Relaxed structures from a DFT study of a Si dangling bond (backed by two C and one N) near the interface of nitrided SiO2 on 4H-SiC(11-20)

They can include metastable forms and reference structures, such as a clean host or a free molecule. Learned potentials proposed many of the starting structures, and made any amorphous part.

A periodic cell (C68H3N12O60Si107, charge +1), relaxed in HSE06:
250
Lattice="10.6618 0 0 0 10.0772 0 0.2082 1.0451 27.3764" pbc="T T T"
C 2.709 2.12 0.547
Si 2.628 0.134 0.61
Si 8.013 0.405 0.728
Si 9.921 5.381 0.689
Si 6.2 7.816 0.723
C 6.302 9.691 0.709
Si 6.258 2.859 0.792
Si 4.593 5.294 0.791
Si 0.936 7.828 0.772
N 7.839 2.156 0.923
Si 1.107 2.932 0.92
N 0.875 4.619 0.86
N 6.206 4.606 0.912
N 4.628 7.038 0.927
N 10.016 7.117 0.914
N 1 9.59 0.86
C 0.019 2.11 2.115
C 8.93 4.666 2.133
C 3.616 9.662 2.135
Si 0.072 0.206 2.179
Si 5.378 0.257 2.208
C 5.344 2.143 2.25
Si 3.605 2.76 2.249
Si 8.879 2.786 2.187
C 3.582 4.645 2.232
Si 1.835 5.3 2.24
Si 7.156 5.288 2.213
C 1.877 7.16 2.227
C 7.206 7.171 2.162
Si 3.653 7.754 2.223
Si 8.979 7.793 2.192
C 8.96 9.699 2.159
Si 2.719 0.214 3.722
Si 8.066 0.245 3.742
C 2.689 2.119 3.735
Si 9.813 5.289 3.739
Si 6.3 7.8 3.744
C 0.936 9.69 3.744
C 6.284 9.692 3.732
C 8.061 2.15 3.754
Si 0.927 2.764 3.77
Si 6.269 2.769 3.777
C 0.931 4.649 3.75
C 6.284 4.661 3.766
Si 4.499 5.282 3.782
C 4.518 7.179 3.775
C 9.831 7.186 3.755
Si 0.954 7.795 3.767
Si 0.055 0.235 5.293
Si 5.393 0.239 5.281
C 0.04 2.132 5.276
C 5.378 2.135 5.29
Si 3.602 2.755 5.295
Si 8.929 2.765 5.3
C 3.602 4.643 5.294
C 8.937 4.652 5.275
Si 1.828 5.28 5.301
Si 7.162 5.287 5.302
C 1.841 7.174 5.289
C 7.175 7.179 5.278
Si 3.62 7.799 5.302
Si 8.947 7.801 5.296
C 3.612 9.689 5.266
C 8.942 9.69 5.278
C 2.712 2.134 6.821
C 8.044 2.138 6.827
Si 0.939 2.76 6.828
Si 6.268 2.763 6.831
C 0.939 4.647 6.821
C 6.272 4.651 6.826
Si 4.496 5.28 6.836
Si 9.828 5.283 6.824
C 4.504 7.175 6.829
C 9.836 7.176 6.819
Si 0.948 7.798 6.829
Si 6.279 7.801 6.82
C 0.945 9.688 6.825
C 6.275 9.689 6.811
Si 2.72 10.317 6.821
Si 8.051 10.321 6.824
C 1.84 7.174 8.348
C 7.171 7.176 8.342
C 5.377 2.138 8.351
C 10.709 2.133 8.352
Si 3.602 2.76 8.37
Si 8.934 2.76 8.37
C 3.604 4.649 8.358
C 8.937 4.648 8.353
Si 1.83 5.28 8.363
Si 7.163 5.284 8.364
Si 3.614 7.8 8.368
Si 8.946 7.799 8.358
C 3.608 9.69 8.354
C 8.943 9.688 8.353
Si 5.385 10.322 8.352
Si 10.717 10.317 8.374
C 2.709 2.135 9.906
C 8.04 2.136 9.901
Si 0.931 2.754 9.901
Si 6.264 2.764 9.889
C 0.937 4.643 9.888
C 6.272 4.653 9.89
Si 4.499 5.283 9.896
Si 9.823 5.276 9.898
C 4.511 7.179 9.896
C 9.841 7.171 9.879
Si 0.955 7.795 9.888
Si 6.286 7.802 9.882
C 0.947 9.685 9.915
C 6.278 9.69 9.873
Si 2.722 10.317 9.907
Si 8.054 10.32 9.897
C 5.379 2.148 11.411
C 10.701 2.128 11.427
C 8.922 4.641 11.434
C 3.618 4.657 11.423
Si 1.833 5.268 11.422
Si 7.151 5.287 11.432
C 1.852 7.174 11.4
C 7.18 7.183 11.402
Si 3.632 7.799 11.444
Si 8.966 7.8 11.417
C 3.612 9.696 11.444
C 8.941 9.692 11.43
Si 5.398 10.325 11.408
Si 8.918 2.746 11.456
Si 3.591 2.765 11.452
Si 10.717 10.309 11.472
Si 9.844 5.284 12.946
C 9.892 7.171 12.938
C 6.296 9.693 12.94
C 2.664 2.145 13.025
C 8.018 2.127 13.025
Si 0.888 2.72 12.997
Si 6.249 2.771 12.967
C 0.929 4.624 12.959
C 6.265 4.661 13.002
Si 4.48 5.29 12.986
C 4.556 7.173 13.002
Si 0.998 7.789 12.957
Si 6.322 7.798 12.961
Si 2.706 10.338 12.993
Si 8.072 10.299 13
C 0.952 9.678 13.064
N 5.219 2.141 14.234
N 2.018 7.104 14.212
N 7.33 7.137 14.249
N 10.571 2.002 14.302
N 3.488 4.625 14.29
N 9.013 9.578 14.328
Si 1.881 5.373 14.39
Si 7.244 5.383 14.449
Si 8.939 7.816 14.415
Si 5.346 10.458 14.359
Si 8.993 2.768 14.52
Si 3.642 2.876 14.456
C 8.999 4.67 14.529
Si 3.588 7.824 14.465
C 3.65 9.689 14.464
Si 10.598 10.331 14.554
H 3.141 10.044 15.369
O 6.34 10.121 15.575
O 0.917 5.161 15.703
O 9.646 7.113 15.721
H 8.415 2.272 15.786
O 6.46 4.942 15.789
Si 9.982 5.507 15.898
O 4.165 7.326 15.895
O 3.15 2.528 15.983
O 0.439 9.907 16.071
O 4.155 4.682 17.106
Si 5.734 5.055 17.209
Si 6.377 10.016 17.158
Si 3.338 3.324 17.401
O 9.55 5.076 17.395
Si 4.625 7.596 17.418
O 5.115 9.122 17.607
O 7.745 9.326 17.598
O 5.829 6.569 17.747
Si 0.527 9.971 17.706
O 6.404 1.411 17.767
O 0.408 1.44 18.119
O 1.906 3.573 18.075
O 6.407 4.003 18.225
O 1.937 9.413 18.267
O 4.223 2.512 18.495
O 3.421 7.33 18.458
O 10.061 9.16 18.551
Si 5.83 2.574 18.697
Si 0.943 2.664 19.001
Si 9.873 5.023 18.974
Si 8.515 9.287 19.007
O 0.44 6.025 19.327
Si 2.736 8.494 19.337
O 10.311 3.533 19.415
O 7.901 8.029 19.808
O 8.619 5.494 19.892
O 8.255 10.592 19.941
O 3.929 9.304 20.063
O 6.307 2.345 20.207
O 1.79 2.175 20.286
O 1.789 7.89 20.505
Si 0.665 6.769 20.747
Si 8.44 6.859 20.762
Si 7.196 1.217 20.948
O 9.906 7.376 21.243
O 6.128 10.17 21.447
Si 4.551 9.787 21.464
Si 2.337 1.838 21.746
O 3.723 1.036 21.835
O 1.043 5.7 21.915
O 7.472 6.618 22.028
O 8.043 1.97 22.113
O 1.167 0.987 22.489
O 4.314 8.602 22.541
O 2.645 3.162 22.636
O 9.675 4.12 22.665
Si 8.316 3.276 23.032
O 6.997 4.221 22.953
Si 0.18 5.153 23.169
Si 6.845 5.801 23.284
O 5.313 6.318 23.558
Si 4.948 7.893 23.833
O 10.195 6.366 23.994
O 6.4 8.536 24.074
Si 1.017 10.851 24.078
Si 2.306 3.388 24.192
O 1.189 4.532 24.268
O 1.899 9.595 24.54
O 10.135 10.718 24.461
O 8.57 2.777 24.562
O 7.696 5.987 24.667
O 1.64 2.065 24.843
O 3.589 3.75 25.098
Si 9.101 6.652 25.116
O 4.009 8.228 25.131
O 8.891 8.25 25.091
O 7.565 10.513 25.064
Si 8.89 1.336 25.197
Si 7.435 8.924 25.216
Si 2.849 9.165 25.764
Si 4.051 4.017 26.605
O 9.552 6.096 26.584
O 6.902 8.39 26.642
O 3.387 10.481 26.628
O 9.176 1.364 26.788
O 5.581 3.479 26.846
O 1.896 8.36 26.803
O 4.101 5.629 26.868
H 5.973 11.077 27.193

A periodic cell (C68H3N12O60Si107, net moment 1 μB), relaxed in HSE06:
250
Lattice="10.6618 0 0 0 10.0772 0 0.2082 1.0451 27.3764" pbc="T T T"
Si 2.633 0.164 0.616
C 2.731 2.123 0.58
Si 8.012 0.403 0.742
Si 0.952 2.881 0.655
Si 9.948 5.385 0.694
Si 6.197 7.814 0.73
C 6.301 9.688 0.72
Si 6.261 2.851 0.803
Si 4.59 5.281 0.8
Si 0.938 7.839 0.789
N 7.844 2.149 0.931
N 0.872 4.647 0.869
N 6.209 4.601 0.918
N 4.628 7.032 0.929
N 10.014 7.132 0.919
N 1.006 9.6 0.871
C 0.033 2.122 2.147
C 8.932 4.665 2.135
C 3.619 9.655 2.141
Si 0.074 0.233 2.185
Si 5.375 0.261 2.215
Si 3.579 2.742 2.217
Si 8.906 2.775 2.189
C 3.58 4.638 2.235
Si 1.819 5.272 2.218
Si 7.163 5.281 2.213
C 1.878 7.152 2.235
C 7.207 7.168 2.166
Si 3.649 7.749 2.224
Si 8.982 7.795 2.194
C 8.962 9.697 2.168
C 5.343 2.143 2.263
Si 2.718 0.215 3.72
Si 8.068 0.246 3.742
C 2.689 2.114 3.736
Si 0.917 2.75 3.731
Si 9.821 5.281 3.733
Si 6.3 7.795 3.742
C 6.286 9.688 3.739
C 8.062 2.148 3.761
Si 6.27 2.764 3.774
C 0.932 4.641 3.757
C 6.284 4.658 3.77
Si 4.494 5.272 3.773
C 4.52 7.172 3.778
C 9.832 7.181 3.76
Si 0.958 7.791 3.763
C 0.938 9.684 3.751
Si 0.059 0.238 5.29
Si 5.393 0.237 5.278
C 0.048 2.131 5.283
C 5.378 2.131 5.295
Si 3.597 2.748 5.281
Si 8.938 2.759 5.296
C 3.603 4.638 5.297
C 8.938 4.649 5.279
Si 1.827 5.271 5.291
Si 7.165 5.281 5.297
C 1.843 7.167 5.294
C 7.177 7.175 5.282
Si 3.621 7.794 5.298
Si 8.95 7.798 5.292
C 3.614 9.683 5.27
C 8.945 9.687 5.283
C 2.714 2.13 6.823
C 8.046 2.135 6.831
Si 0.939 2.755 6.82
Si 6.269 2.759 6.826
C 0.941 4.643 6.826
C 6.274 4.648 6.829
Si 4.497 5.274 6.828
Si 9.831 5.278 6.818
C 4.506 7.171 6.832
C 9.838 7.172 6.823
Si 0.951 7.795 6.823
Si 6.281 7.797 6.815
C 0.947 9.683 6.829
C 6.277 9.685 6.815
Si 2.721 10.314 6.817
Si 8.054 10.318 6.82
C 7.174 7.173 8.345
Si 5.387 10.319 8.348
C 5.378 2.135 8.354
C 10.712 2.131 8.357
Si 3.603 2.756 8.364
Si 8.936 2.756 8.366
C 3.606 4.646 8.361
C 8.939 4.645 8.356
Si 1.831 5.276 8.357
Si 7.165 5.28 8.359
C 1.842 7.17 8.352
Si 3.616 7.797 8.364
Si 8.948 7.796 8.353
C 3.61 9.686 8.357
C 8.945 9.685 8.357
Si 10.72 10.315 8.37
C 2.711 2.132 9.908
C 8.042 2.134 9.904
Si 0.932 2.751 9.897
Si 6.266 2.761 9.885
C 0.939 4.641 9.89
C 6.274 4.65 9.892
Si 4.5 5.279 9.891
Si 9.825 5.273 9.893
C 4.513 7.176 9.899
C 9.843 7.168 9.882
Si 0.958 7.793 9.884
Si 6.289 7.799 9.878
C 0.949 9.682 9.918
C 6.28 9.687 9.875
Si 2.724 10.314 9.903
Si 8.056 10.317 9.893
C 5.381 2.146 11.413
C 10.703 2.126 11.43
Si 3.592 2.763 11.448
C 8.924 4.638 11.436
C 3.62 4.655 11.425
Si 1.835 5.266 11.418
Si 7.152 5.284 11.428
C 1.854 7.172 11.402
C 7.182 7.18 11.403
Si 3.634 7.797 11.44
Si 8.968 7.798 11.413
C 3.614 9.694 11.446
C 8.943 9.689 11.432
Si 5.4 10.322 11.405
Si 8.919 2.744 11.453
Si 10.719 10.306 11.469
Si 9.845 5.282 12.943
C 9.895 7.169 12.939
C 6.298 9.691 12.941
C 2.665 2.143 13.027
C 8.019 2.125 13.027
Si 0.889 2.718 12.995
Si 6.25 2.769 12.965
C 0.93 4.622 12.96
C 6.267 4.659 13.003
Si 4.482 5.288 12.982
C 4.559 7.17 13.003
Si 1 7.787 12.955
Si 6.324 7.796 12.959
Si 2.708 10.336 12.991
Si 8.075 10.297 12.998
C 0.953 9.676 13.068
N 5.221 2.14 14.237
N 2.019 7.103 14.215
N 10.573 2.002 14.305
N 3.49 4.624 14.292
N 7.331 7.136 14.251
N 9.015 9.576 14.331
Si 1.883 5.371 14.388
Si 7.245 5.382 14.447
Si 8.941 7.815 14.412
Si 5.348 10.457 14.356
Si 8.994 2.766 14.518
Si 3.643 2.874 14.453
C 9.001 4.669 14.53
Si 3.59 7.822 14.462
C 3.652 9.687 14.464
Si 10.599 10.33 14.553
H 3.143 10.043 15.369
O 6.339 10.12 15.576
O 0.919 5.161 15.704
O 9.647 7.113 15.722
H 8.418 2.273 15.787
O 6.463 4.944 15.791
Si 9.983 5.506 15.896
O 4.166 7.328 15.897
O 3.15 2.529 15.983
O 0.438 9.913 16.076
O 4.155 4.685 17.107
Si 5.735 5.057 17.208
Si 6.378 10.019 17.157
Si 3.337 3.326 17.399
O 9.552 5.078 17.394
Si 4.624 7.599 17.418
O 5.118 9.123 17.61
O 7.748 9.335 17.599
O 5.828 6.57 17.748
Si 0.528 9.977 17.71
O 6.402 1.415 17.764
O 0.415 1.446 18.13
O 1.908 3.578 18.077
O 6.405 4.005 18.225
O 1.938 9.415 18.269
O 4.223 2.514 18.493
O 3.421 7.334 18.459
O 10.06 9.168 18.555
Si 5.829 2.576 18.698
Si 0.947 2.672 19.012
Si 9.874 5.031 18.974
Si 8.514 9.294 19.012
O 0.439 6.036 19.324
Si 2.737 8.498 19.342
O 10.313 3.542 19.416
O 7.895 8.033 19.804
O 8.618 5.503 19.889
O 8.253 10.598 19.944
O 3.932 9.305 20.064
O 6.306 2.347 20.206
O 1.794 2.191 20.296
O 1.787 7.894 20.505
Si 0.66 6.776 20.75
Si 8.434 6.866 20.765
Si 7.195 1.224 20.956
O 9.901 7.393 21.233
O 6.128 10.173 21.445
Si 4.549 9.789 21.47
O 3.726 1.045 21.826
Si 2.34 1.848 21.762
O 1.029 5.705 21.912
O 7.465 6.623 22.024
O 8.04 1.982 22.113
O 1.171 0.986 22.489
O 4.309 8.604 22.54
O 2.654 3.167 22.649
O 9.675 4.121 22.667
O 6.997 4.231 22.948
Si 8.315 3.285 23.044
Si 0.177 5.157 23.179
Si 6.84 5.81 23.291
O 5.306 6.326 23.551
Si 4.937 7.899 23.844
O 10.184 6.37 23.991
O 6.389 8.542 24.074
Si 1.014 10.856 24.084
Si 2.314 3.396 24.213
O 1.202 4.546 24.257
O 10.127 10.734 24.449
O 1.895 9.599 24.543
O 8.562 2.784 24.568
O 7.693 5.997 24.664
O 1.64 2.068 24.835
O 7.557 10.523 25.038
O 3.598 3.747 25.111
Si 9.097 6.665 25.127
O 3.996 8.235 25.13
O 8.882 8.262 25.066
Si 8.885 1.341 25.205
Si 7.428 8.936 25.216
Si 2.841 9.178 25.779
Si 4.046 3.992 26.639
O 9.535 6.129 26.591
O 6.903 8.403 26.64
O 3.386 10.49 26.629
O 9.16 1.336 26.79
O 1.887 8.373 26.808
O 5.595 3.473 26.85
O 4.114 5.616 26.869
H 5.971 11.078 27.206

A periodic cell (C68H3N12O60Si107, charge -1), relaxed in HSE06:
250
Lattice="10.6618 0 0 0 10.0772 0 0.2082 1.0451 27.3764" pbc="T T T"
Si 0.817 2.846 0.409
Si 2.634 0.187 0.618
C 2.754 2.107 0.589
Si 9.969 5.387 0.696
Si 6.196 7.812 0.733
C 6.298 9.684 0.728
Si 8.011 0.399 0.753
Si 6.266 2.844 0.808
Si 4.588 5.269 0.803
Si 0.937 7.844 0.802
N 7.847 2.139 0.938
N 6.213 4.597 0.923
N 0.87 4.676 0.866
N 4.63 7.025 0.928
N 10.01 7.146 0.923
N 1.011 9.601 0.88
C 8.934 4.663 2.136
C 3.621 9.648 2.146
Si 0.076 0.256 2.184
Si 5.371 0.264 2.218
C 0.036 2.121 2.164
Si 3.563 2.728 2.195
Si 8.933 2.766 2.183
C 3.578 4.631 2.237
Si 1.806 5.254 2.198
Si 7.17 5.275 2.212
C 1.882 7.147 2.242
C 7.208 7.164 2.168
Si 3.646 7.746 2.223
Si 8.984 7.797 2.194
C 8.963 9.694 2.174
C 5.346 2.143 2.271
Si 2.717 0.212 3.714
Si 8.072 0.249 3.739
C 2.691 2.108 3.738
Si 0.911 2.739 3.702
Si 9.827 5.274 3.724
Si 6.3 7.792 3.738
C 6.289 9.684 3.743
C 8.062 2.148 3.766
Si 6.275 2.761 3.771
C 0.935 4.635 3.761
C 6.284 4.655 3.774
Si 4.492 5.263 3.764
C 4.522 7.166 3.78
C 9.835 7.177 3.763
Si 0.962 7.789 3.759
C 0.94 9.679 3.755
Si 0.063 0.24 5.283
Si 5.394 0.234 5.274
C 0.053 2.131 5.291
C 5.379 2.128 5.3
Si 3.595 2.742 5.27
Si 8.945 2.755 5.29
C 3.604 4.633 5.299
C 8.941 4.646 5.281
Si 1.826 5.263 5.281
Si 7.168 5.277 5.292
C 1.845 7.162 5.298
C 7.18 7.172 5.285
Si 3.621 7.79 5.292
Si 8.954 7.796 5.286
C 3.616 9.679 5.274
C 8.948 9.684 5.286
C 2.716 2.127 6.826
C 8.047 2.133 6.834
Si 0.94 2.751 6.815
Si 6.271 2.755 6.821
C 0.943 4.641 6.829
C 6.275 4.645 6.832
Si 4.498 5.27 6.821
Si 9.833 5.275 6.812
C 4.508 7.167 6.834
C 9.84 7.169 6.826
Si 0.954 7.792 6.818
Si 6.283 7.794 6.81
C 0.949 9.68 6.833
C 6.279 9.682 6.818
Si 2.723 10.312 6.811
Si 8.057 10.316 6.815
C 7.176 7.17 8.347
Si 8.951 7.793 8.349
Si 5.389 10.316 8.344
C 5.38 2.132 8.357
C 10.714 2.128 8.363
Si 3.605 2.754 8.358
Si 8.938 2.753 8.362
C 3.608 4.643 8.363
C 8.941 4.643 8.358
Si 1.833 5.273 8.352
Si 7.167 5.277 8.354
C 1.844 7.168 8.355
Si 3.618 7.794 8.359
C 3.612 9.684 8.36
C 8.947 9.682 8.36
Si 10.723 10.313 8.366
C 2.712 2.131 9.911
C 8.043 2.132 9.907
Si 0.933 2.749 9.895
Si 6.267 2.759 9.882
C 0.941 4.639 9.893
C 6.276 4.648 9.894
Si 4.502 5.277 9.887
Si 9.827 5.271 9.889
C 4.516 7.174 9.901
C 9.845 7.166 9.884
Si 0.96 7.79 9.881
Si 6.291 7.797 9.874
C 0.95 9.68 9.921
C 6.282 9.685 9.877
Si 2.726 10.312 9.899
Si 8.059 10.315 9.89
C 5.383 2.144 11.416
C 10.704 2.125 11.434
Si 3.594 2.761 11.445
C 8.926 4.637 11.438
C 3.621 4.653 11.426
Si 1.836 5.264 11.416
Si 7.154 5.282 11.425
C 1.856 7.171 11.405
C 7.184 7.179 11.405
Si 3.636 7.795 11.437
Si 8.97 7.796 11.411
C 3.615 9.692 11.448
C 8.944 9.688 11.434
Si 5.402 10.32 11.402
Si 8.921 2.742 11.451
Si 10.721 10.305 11.466
Si 9.847 5.281 12.942
C 9.896 7.167 12.941
C 6.299 9.69 12.943
C 2.666 2.141 13.029
C 8.02 2.123 13.03
Si 0.89 2.717 12.995
Si 6.251 2.767 12.964
C 0.932 4.621 12.962
C 6.268 4.658 13.006
Si 4.483 5.286 12.981
C 4.56 7.169 13.005
Si 1.002 7.786 12.955
Si 6.326 7.794 12.957
Si 2.709 10.334 12.989
Si 8.077 10.296 12.996
C 0.955 9.675 13.072
N 5.222 2.14 14.241
N 2.02 7.103 14.219
N 10.574 2.002 14.309
N 3.491 4.623 14.294
N 7.332 7.136 14.254
N 9.016 9.575 14.334
Si 1.883 5.37 14.387
Si 7.246 5.381 14.446
Si 8.943 7.814 14.411
Si 5.349 10.456 14.354
Si 8.995 2.765 14.517
Si 3.643 2.873 14.452
C 9.001 4.668 14.531
Si 3.592 7.82 14.461
C 3.653 9.686 14.465
Si 10.6 10.33 14.554
H 3.145 10.041 15.37
O 6.339 10.12 15.577
O 0.92 5.161 15.706
O 9.647 7.112 15.724
H 8.42 2.275 15.789
O 6.466 4.947 15.795
Si 9.984 5.506 15.896
O 4.167 7.329 15.899
O 3.149 2.53 15.985
O 0.435 9.92 16.083
O 4.154 4.685 17.107
Si 5.733 5.058 17.209
Si 6.378 10.022 17.157
Si 3.334 3.328 17.4
O 9.55 5.077 17.394
Si 4.622 7.6 17.42
O 5.121 9.123 17.611
O 7.75 9.345 17.6
Si 0.527 9.985 17.717
O 6.396 1.419 17.761
O 5.824 6.57 17.753
O 0.415 1.452 18.14
O 1.906 3.581 18.078
O 6.401 4.006 18.227
O 1.937 9.421 18.271
O 4.219 2.515 18.493
O 3.416 7.338 18.457
O 10.058 9.175 18.56
Si 5.824 2.576 18.701
Si 0.95 2.679 19.024
Si 9.873 5.04 18.975
Si 8.511 9.3 19.017
O 0.433 6.051 19.317
Si 2.735 8.502 19.346
O 10.314 3.552 19.418
O 7.885 8.037 19.798
O 8.615 5.512 19.885
O 8.25 10.604 19.947
O 3.935 9.302 20.064
O 6.301 2.346 20.206
O 1.798 2.205 20.305
O 1.781 7.899 20.504
Si 0.649 6.785 20.75
Si 8.425 6.873 20.766
Si 7.193 1.227 20.965
O 9.892 7.412 21.221
O 6.128 10.171 21.443
Si 4.548 9.789 21.475
O 3.732 1.051 21.812
Si 2.342 1.856 21.776
O 1.009 5.71 21.902
O 7.455 6.629 22.019
O 8.035 1.991 22.114
O 1.177 0.975 22.482
O 4.301 8.605 22.539
O 2.666 3.168 22.659
O 9.67 4.122 22.665
O 6.993 4.241 22.94
Si 8.309 3.293 23.055
Si 10.834 5.158 23.185
Si 6.833 5.817 23.296
O 5.298 6.332 23.542
Si 4.924 7.901 23.852
O 10.172 6.371 23.988
O 6.373 8.549 24.074
Si 1.013 10.854 24.083
Si 2.323 3.4 24.234
O 1.218 4.556 24.233
O 10.121 10.758 24.433
O 1.879 9.588 24.543
O 8.549 2.793 24.575
O 7.687 6.008 24.659
O 1.659 2.056 24.817
O 8.87 8.277 25.029
O 7.551 10.536 25.005
O 3.611 3.744 25.117
Si 9.091 6.68 25.132
O 3.978 8.235 25.127
Si 8.881 1.348 25.211
Si 7.421 8.952 25.209
Si 2.827 9.182 25.791
O 9.508 6.176 26.598
O 6.908 8.419 26.634
O 3.382 10.489 26.627
Si 4.045 3.969 26.663
O 9.139 1.298 26.791
O 5.615 3.474 26.845
O 1.877 8.376 26.813
O 4.126 5.603 26.87
H 5.968 11.079 27.215
